Relaxed structures: amorphous SiO2/HfO2 with an oxide layer of 75% Nb and 25% Sm

Each slab has the added oxide between SiO2 below and HfO2 above. Learned potentials melted, quenched and relaxed it. DFT then relaxed only its middle, for up to 12 steps.

A slab (Hf24Nb6O114Si24Sm2), relaxed in r2SCAN:
170
Lattice="10.5 0 0 0 10.5 0 0 0 30" pbc="T T F"
O 8.124 0.929 5.478
O 7.974 6.078 5.622
O 0.269 1.223 5.75
O 9.106 3.44 5.678
O 7.489 8.835 5.695
O 5.513 0.102 5.791
Si 9.298 1.867 6.116
Si 7.098 10.354 6.139
O 2.879 0.58 6.29
O 4.642 2.486 6.383
Si 8.251 4.642 6.4
O 5.643 7.14 6.415
Si 7.268 7.373 6.375
O 6.774 4.021 6.6
O 4.247 4.987 6.637
O 1.047 9.253 6.554
Si 1.318 0.357 6.67
Si 4.408 0.924 6.674
O 2.831 7.26 6.734
Si 5.257 3.793 7.069
Si 4.265 6.544 7.057
Si 1.547 7.996 7.461
O 9.171 1.807 7.736
O 0.276 7.023 7.743
O 7.22 0.104 7.751
O 9.016 5.047 7.789
O 8.074 7.434 7.809
O 1.049 0.831 8.207
O 4.71 0.629 8.264
Si 9.333 6.546 8.363
O 5.75 8.758 8.568
O 5.366 3.629 8.681
O 4.401 6.579 8.679
Si 6.03 10.327 8.805
Si 10.263 1.562 8.888
O 2.059 8.61 8.868
O 2.837 3.448 9.241
O 0.231 2.956 9.501
Si 5.123 7.691 9.596
O 9.663 0.584 10.023
Si 4.324 3.666 9.956
O 9.553 6.697 9.953
O 6.418 0.05 10.334
Si 1.571 3.323 10.292
Si 2.438 8.782 10.385
O 4.008 8.461 10.483
O 6.284 7.109 10.581
O 2.233 10.294 10.843
O 4.769 2.464 10.958
O 1.2 4.72 10.992
O 4.193 4.894 11.098
O 1.389 7.789 11.112
Si 10.296 7.453 11.189
O 9.498 8.83 11.42
O 1.914 2.268 11.474
Si 9.547 10.45 11.505
Si 6.696 10.378 11.919
Si 1.798 0.755 12.056
O 8.182 0.422 12.203
Si 6.162 7.358 12.198
O 0.256 0.449 12.43
O 10.288 6.405 12.435
Si 5.185 2.312 12.515
Si 0.951 5.264 12.486
Si 3.926 5.684 12.529
O 4.591 7.14 12.47
O 6.582 8.879 12.494
O 5.664 0.796 12.716
O 6.404 3.324 12.893
O 2.384 5.854 12.939
O 6.961 6.312 13.155
O 2.72 0.453 13.325
O 4.055 2.613 13.64
O 0.502 4.171 13.58
O 4.61 5.122 13.901
Nb 6.66 4.679 14.174
O 8.417 4.265 14.471
Nb 3.236 1.449 14.921
O 3.863 8.092 14.881
O 1.16 1.541 14.978
O 4.726 0.383 15.321
Nb 10.198 4.608 15.277
O 0.689 9.059 15.423
O 9.204 0.47 15.74
O 9.501 6.266 15.734
O 1.436 5.605 15.808
O 5.982 4.456 15.952
Sm 3.796 5.82 15.998
Nb 0.674 0.275 16.145
Nb 4.223 9.161 16.208
O 3.007 2.835 16.295
O 2.62 10.453 16.419
O 9.926 3.322 16.549
Hf 0.54 7.341 16.467
O 6.358 9.562 16.684
O 5.138 7.478 17.035
Nb 8.068 10.214 16.965
O 2.574 7.737 17.124
O 9.269 8.681 17.142
O 0.648 1.273 17.973
O 7.902 1.416 17.994
Sm 6.033 3.231 17.999
Hf 2.626 2.82 18.282
O 3.946 4.518 18.275
O 4.37 1.793 18.414
O 0.269 6.677 18.386
Hf 9.638 2.881 18.533
O 8.037 4.134 18.536
O 4.246 9.584 18.497
O 0.881 3.925 18.667
Hf 6.01 8.322 18.663
O 0.834 9.187 18.817
O 7.802 9.536 18.86
O 7.527 7.005 19.042
Hf 2.701 8.24 19.071
Hf 9.429 8.103 19.186
O 4.637 7.241 19.626
O 2.437 1.502 19.939
Hf 0.802 0.303 20.048
Hf 4.355 0.531 20.04
O 9.568 1.484 20.076
Hf 0.728 5.412 20.078
Hf 4.091 5.407 20.147
Hf 7.924 5.363 20.134
Hf 7.719 0.541 20.211
O 6.122 1.658 20.207
O 2.326 6.652 20.186
O 5.995 4.583 20.391
O 9.566 4.111 20.549
O 5.977 9.569 20.536
O 2.525 4.191 20.62
O 9.559 6.632 20.554
O 2.619 9.586 20.62
O 9.559 9.499 20.654
O 0.782 0.168 22.244
O 4.282 0.175 22.241
O 7.782 0.175 22.243
O 0.785 5.418 22.248
O 4.282 5.427 22.245
O 7.781 5.428 22.248
O 0.784 2.892 22.438
O 4.283 2.9 22.441
O 7.786 2.902 22.436
O 0.782 8.142 22.429
O 4.283 8.149 22.443
O 7.781 8.149 22.441
Hf 2.532 4.014 22.73
Hf 6.034 4.018 22.726
Hf 9.536 4.016 22.73
Hf 2.531 9.262 22.722
Hf 6.032 9.266 22.728
Hf 9.533 9.265 22.723
Hf 0.782 1.425 23.829
Hf 4.281 1.427 23.826
Hf 7.783 1.431 23.825
Hf 0.782 6.68 23.827
Hf 4.282 6.678 23.832
Hf 7.782 6.681 23.832
O 2.531 0.132 24.194
O 6.029 0.137 24.197
O 9.531 0.135 24.196
O 2.535 5.385 24.202
O 6.03 5.387 24.2
O 9.533 5.387 24.201
O 2.53 2.574 24.259
O 6.035 2.578 24.251
O 9.533 2.577 24.256
O 2.527 7.827 24.253
O 6.033 7.829 24.26
O 9.536 7.829 24.252

A slab (Hf24Nb6O114Si24Sm2), relaxed in r2SCAN:
170
Lattice="10.5 0 0 0 10.5 0 0 0 30" pbc="T T F"
O 4.651 5.591 5.43
O 7.371 4.934 5.458
O 6.246 7.569 5.645
O 1.428 1.684 5.705
O 9.384 2.866 5.7
O 2.756 3.813 5.666
Si 6.162 5.963 5.947
O 9.777 0.232 5.97
O 4.251 1.66 6.132
Si 3.29 5.213 6.249
Si 10.389 1.69 6.274
O 6.855 2.518 6.31
Si 8.045 3.649 6.286
O 2.093 6.323 6.261
O 6.211 10.37 6.271
Si 2.782 2.344 6.354
O 8.3 8.687 6.418
O 0.492 8.458 6.608
Si 6.706 8.83 6.591
Si 5.757 1.38 6.745
Si 9.676 9.382 6.853
Si 1.117 7.121 7.299
O 6.214 5.723 7.553
O 8.59 4.231 7.726
O 3.717 4.89 7.779
O 10.267 6.33 7.785
O 10.495 1.789 7.905
O 2.528 2.356 7.973
O 6.161 8.542 8.088
O 5.701 1.542 8.358
O 9.468 9.701 8.424
O 0.676 4.146 8.59
Si 9.78 4.975 8.552
Si 5.046 5.304 8.584
O 2.06 7.514 8.571
Si 1.121 2.605 8.747
O 3.953 9.213 9.073
Si 5.248 8.259 9.361
O 1.349 9.835 9.431
O 5.378 3.996 9.472
O 4.86 6.668 9.466
Si 2.499 8.703 9.516
Si 5.38 2.381 9.7
Si 10.291 9.504 9.786
O 9.31 5.474 10.043
O 10.184 7.96 10.232
O 1.387 2.118 10.264
O 4.034 1.874 10.45
O 6.652 2.119 10.676
O 5.908 8.756 10.745
Si 9.405 6.779 11.033
O 2.676 8.137 11.023
O 9.832 10.435 11.023
Si 2.623 1.657 11.222
O 7.943 7.334 11.429
O 2.474 0.134 11.77
Si 6.61 8.043 12.028
O 8.942 3.095 12.31
Si 2.588 9.104 12.298
Nb 7.327 2.514 12.384
O 10.249 6.526 12.405
O 2.574 2.578 12.548
O 5.69 6.79 12.461
Si 9.543 10.351 12.615
O 8.125 0.588 12.871
O 6.264 4.138 12.943
O 3.776 5.105 13.068
O 1.423 8.527 13.234
O 9.427 8.853 13.176
O 6.716 9.119 13.232
Si 5.343 5.482 13.294
O 3.898 9.044 13.257
O 0.201 0.58 13.507
Si 0.029 7.694 13.537
O 6.364 1.58 13.936
Nb 2.789 3.75 14.013
Si 6.922 10.493 14.187
O 1.297 4.922 14.494
O 8.55 4.44 14.818
O 5.583 5.754 14.879
O 0.052 7.242 15.044
O 4.118 3.234 15.068
Nb 3.908 9.317 15.106
O 1.455 2.582 15.209
O 5.545 10.069 15.207
Nb 0.752 0.818 15.289
Nb 10.225 4 15.271
Sm 6.406 3.529 15.376
O 2.493 10.485 15.424
O 7.975 10.479 15.44
O 9.609 2.14 15.601
O 3.574 7.693 15.931
O 10.354 10.415 16.594
Sm 1.438 6.583 16.682
Hf 5.091 6.315 16.825
Nb 8.523 1.161 16.946
O 6.947 2.004 16.951
O 10.463 4.611 16.962
O 3.327 5.254 17.045
O 6.396 4.786 17.184
O 5.864 7.97 17.561
O 9.259 2.411 18.329
O 1.113 7.96 18.401
O 8.426 0.047 18.594
O 5.36 0.098 18.686
O 8.578 8.039 18.737
O 1.215 0.2 18.776
O 1.4 5.508 18.847
Hf 6.768 9.192 18.839
Hf 3.202 4.43 18.922
O 4.949 5.768 18.899
O 8.491 5.1 19.03
Hf 10.3 9.31 19.009
O 1.777 3.011 19.125
O 4.7 3.105 19.244
Hf 10.33 4.085 19.159
Hf 6.558 4.315 19.153
O 6.985 2.622 20.125
Hf 5.174 1.304 20.183
Hf 1.443 1.367 20.266
Hf 8.601 1.455 20.297
Hf 8.537 6.738 20.3
Hf 1.48 6.942 20.309
O 3.202 7.99 20.344
O 6.577 7.964 20.381
Hf 4.832 6.968 20.499
O 10.195 2.708 20.64
O 10.278 8.002 20.613
O 10.178 0.109 20.764
O 6.88 0.153 20.792
O 3.302 0.698 20.754
O 3.227 5.387 20.77
O 6.696 5.466 20.816
O 10.267 5.464 20.783
O 8.513 1.36 22.449
O 1.509 1.358 22.456
O 5.004 1.357 22.451
O 1.51 6.607 22.453
O 5.007 6.607 22.453
O 8.51 6.61 22.45
O 1.508 4.085 22.646
O 5.005 4.086 22.642
O 8.507 4.088 22.643
O 1.51 9.333 22.645
O 5.006 9.336 22.649
O 8.509 9.339 22.645
Hf 3.256 5.205 22.938
Hf 6.756 5.205 22.936
Hf 10.257 5.204 22.936
Hf 3.257 10.454 22.942
Hf 6.757 10.453 22.936
Hf 10.261 10.456 22.937
Hf 1.507 2.62 24.038
Hf 5.005 2.619 24.032
Hf 8.507 2.618 24.031
Hf 1.508 7.869 24.036
Hf 5.007 7.868 24.037
Hf 8.508 7.871 24.033
O 3.258 1.331 24.411
O 6.758 1.329 24.401
O 10.257 1.33 24.408
O 3.257 6.58 24.408
O 6.759 6.58 24.405
O 10.258 6.581 24.404
O 3.257 3.772 24.464
O 6.754 3.769 24.458
O 10.255 3.771 24.462
O 3.256 9.021 24.468
O 6.758 9.021 24.462
O 10.258 9.023 24.462

A slab (Hf24Nb6O114Si24Sm2), relaxed in r2SCAN:
170
Lattice="10.5 0 0 0 10.5 0 0 0 30" pbc="T T F"
O 0.847 8.879 5.252
O 0.932 1.259 5.467
O 0.265 6.257 5.579
O 2.784 7.264 5.594
Si 1.23 7.497 6.022
Si 0.783 10.255 6.103
O 1.045 3.868 6.172
O 8.918 4.305 6.241
O 5.348 8.243 6.204
O 4.71 5.647 6.332
Si 10.377 4.962 6.486
Si 4.135 7.156 6.451
Si 1.398 2.364 6.596
O 9.794 10.191 6.699
O 8.168 1.87 6.822
O 2.973 2.084 6.898
O 4.761 0.127 6.988
O 6.418 3.913 7.019
O 2.071 10.156 7.121
Si 7.937 3.423 7.196
O 7.31 9.97 7.204
Si 5.804 9.42 7.272
Si 8.584 0.428 7.446
Si 3.33 0.616 7.527
Si 5.347 4.935 7.647
O 1.03 7.616 7.651
O 0.608 2.029 7.977
O 10.328 5.417 8.048
O 3.703 7.353 8.01
O 4.253 4.157 8.557
O 5.888 6.121 8.669
O 8.192 3.64 8.769
Si 0.256 6.779 8.816
O 5.713 8.797 8.776
O 9.165 0.664 8.968
O 3.46 0.611 9.135
Si 4.938 7.411 9.066
Si 10.475 1.515 9.375
O 9.645 7.674 9.643
Si 4.112 3.562 10.045
O 1.363 6.34 9.965
O 1.065 0.661 10.176
O 5.322 2.507 10.238
O 2.727 2.769 10.324
Si 8.665 3.571 10.295
Si 2.61 1.117 10.415
O 10.03 2.717 10.351
O 4.595 7.354 10.616
O 8.974 5.059 10.827
O 4.272 4.761 11.117
Si 9.677 8.23 11.194
O 6.734 0.536 11.27
O 7.592 2.982 11.34
Si 6.255 2.079 11.483
O 8.991 9.654 11.477
Si 1.413 6.69 11.556
Si 4.293 6.239 11.732
O 0.733 8.173 11.67
O 3.098 0.564 11.817
Si 7.566 10.056 12.214
Si 9.415 5.584 12.277
O 2.831 6.637 12.293
O 8.962 7.164 12.276
O 0.522 5.612 12.39
O 6.934 8.755 12.82
O 5.504 2.223 12.89
O 5.34 6.306 12.94
O 8.819 4.688 13.455
O 8.008 0.39 13.676
Sm 3.61 1.453 13.675
O 2.538 3.545 13.655
O 5.383 0.053 14.459
Si 5.495 6.293 14.538
Sm 8.346 8.467 14.549
O 7.231 2.912 14.7
Si 7.957 4.366 14.768
O 0.402 9.02 14.795
O 6.798 5.445 14.919
Nb 6.926 1.102 15.1
Nb 2.801 4.325 15.236
O 4.191 5.596 15.188
O 5.843 7.754 15.159
O 9.123 6.781 15.586
O 3.148 0.041 15.729
O 3.376 8.175 15.662
Nb 4.932 9.317 15.94
O 3.505 2.803 16.035
O 1.272 4.984 16.047
Nb 1.66 8.987 16.041
O 8.937 4.237 16.071
O 7.153 9.703 16.1
O 8.064 1.446 16.691
O 5.423 0.867 16.8
Hf 10.181 5.93 16.877
O 1.087 7.547 17.222
O 1.234 10.365 17.311
Hf 3.245 1.276 17.393
O 6.535 3.885 17.509
Hf 8.358 3.184 17.725
O 5.132 9.121 17.883
O 1.651 2.342 18.068
Hf 7.005 10.491 18.079
O 9.884 4.497 18.397
O 8.924 9.964 18.554
O 9.562 6.92 18.678
O 4.334 2.378 18.888
O 4.632 5.264 18.948
Hf 0.322 0.436 18.998
O 9.695 2.146 19.031
O 3.231 0.164 19.166
O 7.082 1.761 19.202
Nb 5.679 3.751 19.192
Hf 1 7.502 19.317
Hf 0.943 3.555 19.518
O 1.564 5.553 19.623
O 2.973 7.729 19.626
O 7.643 4.082 19.853
O 6.719 9.495 19.869
Hf 4.621 9.061 19.989
O 0.453 9.26 19.969
Hf 8.911 5.736 20.338
Hf 8.71 8.887 20.399
O 1.487 1.483 20.467
Nb 3.361 1.763 20.545
Hf 3.502 5.803 20.476
O 2.726 3.659 20.564
O 7.682 7.154 20.574
Hf 8.482 2.197 20.668
O 9.374 0.407 20.956
O 5.187 3.666 21.048
O 9.982 3.748 21.02
O 4.867 7.286 21.029
O 4.699 0.379 21.068
O 10.252 7.177 21.051
O 3.586 2.054 22.663
O 8.833 2.052 22.659
O 3.581 5.545 22.665
O 8.83 5.545 22.667
O 3.584 9.044 22.666
O 8.833 9.042 22.665
O 0.859 2.048 22.86
O 6.11 2.047 22.855
O 0.856 5.547 22.868
O 6.107 5.546 22.862
O 0.858 9.045 22.863
O 6.108 9.046 22.86
Hf 4.997 0.297 23.149
Hf 10.247 0.297 23.146
Hf 4.993 3.796 23.148
Hf 4.993 7.294 23.149
Hf 10.243 3.796 23.152
Hf 10.244 7.296 23.155
Hf 2.331 2.047 24.247
Hf 7.581 2.047 24.244
Hf 7.579 5.545 24.25
Hf 7.579 9.045 24.248
Hf 2.33 5.545 24.252
Hf 2.329 9.045 24.25
O 3.624 0.298 24.619
O 8.872 0.299 24.614
O 3.622 3.796 24.621
O 8.872 3.795 24.624
O 3.621 7.295 24.62
O 8.871 7.296 24.625
O 1.184 0.297 24.673
O 6.433 0.298 24.673
O 1.181 3.795 24.679
O 6.431 3.795 24.673
O 1.181 7.298 24.683
O 6.431 7.297 24.676
